Relaxed structures: Pm-3m PdCu3(111) on Fm-3m Au(111)

1 cell of PdCu3(111) on 3 of Au(111), with [1-10] along [1-21]; the film is strained by −2.9% and −2.9% in the plane and +2.0% along its normal. The learned potential PET-MAD placed the film on the substrate, for up to three pairs of terminations. DFT then relaxed up to 6 Å on each side of the interface, with the rest of the substrate held and the rest of the film rigid, and the same atoms of each slab alone.

The interface (15 Au, 18 Cu and 6 Pd atoms), relaxed in r2SCAN+rVV10:
39
Lattice="0 5.0357 0 -4.361 -2.5178 0 0 0 35.84" pbc="T T F"
Au -4.359 -0.842 6.612
Au -2.906 1.676 6.612
Au -1.452 4.194 6.612
Au -2.907 -0.004 9.04
Au -1.454 2.514 9.04
Au 0 5.032 9.04
Au -2.907 -1.679 11.412
Au -1.454 0.839 11.412
Au 0 3.357 11.412
Au -4.358 -0.84 13.767
Au -1.449 -0.833 13.771
Au -2.903 1.68 13.764
Au -2.899 0.013 16.139
Au -4.349 2.518 16.15
Au -1.439 2.516 16.135
Pd -2.85 3.382 18.419
Cu -2.861 0.889 18.549
Cu -0.642 2.123 18.54
Cu -0.684 4.619 18.568
Cu -3.573 -0.401 20.637
Cu -3.576 2.135 20.646
Cu -1.413 3.382 20.642
Pd -1.4 0.868 20.684
Cu -4.311 -1.663 22.812
Cu -2.136 -0.407 22.81
Pd -4.316 0.853 22.794
Cu -2.137 2.117 22.813
Cu -2.869 0.846 24.955
Cu -0.688 2.104 24.954
Pd -2.866 3.364 24.967
Cu -0.687 4.624 24.954
Cu -3.597 -0.409 27.091
Pd -1.413 0.845 27.082
Cu -3.597 2.098 27.091
Cu -1.406 3.363 27.09
Cu -4.303 -1.675 29.202
Cu -2.15 -0.432 29.202
Pd -4.32 0.843 29.25
Cu -2.149 2.118 29.202

The strained slab of Pm-3m PdCu3(111) alone (18 Cu and 6 Pd atoms), relaxed in r2SCAN+rVV10:
24
Lattice="0 5.0357 0 -4.361 -2.5178 0 0 0 24" pbc="T T F"
Pd -2.851 -1.629 6.598
Cu -2.87 0.889 6.659
Cu -0.661 2.165 6.655
Cu -0.661 4.65 6.658
Cu -3.577 -0.379 8.767
Pd -1.399 0.886 8.789
Cu -3.578 2.148 8.771
Cu -1.406 3.403 8.768
Cu -4.312 -1.646 10.924
Cu -2.133 -0.388 10.922
Pd -4.314 0.871 10.911
Cu -2.134 2.132 10.924
Pd -2.859 -1.65 13.076
Cu -0.68 -0.39 13.063
Cu -2.862 0.868 13.064
Cu -0.681 2.126 13.064
Cu -3.59 -0.387 15.2
Pd -1.406 0.867 15.191
Cu -3.59 2.12 15.201
Cu -1.399 3.384 15.2
Cu -4.296 -1.653 17.312
Cu -2.143 -0.41 17.312
Cu -2.142 2.14 17.312
Pd -4.313 0.865 17.359
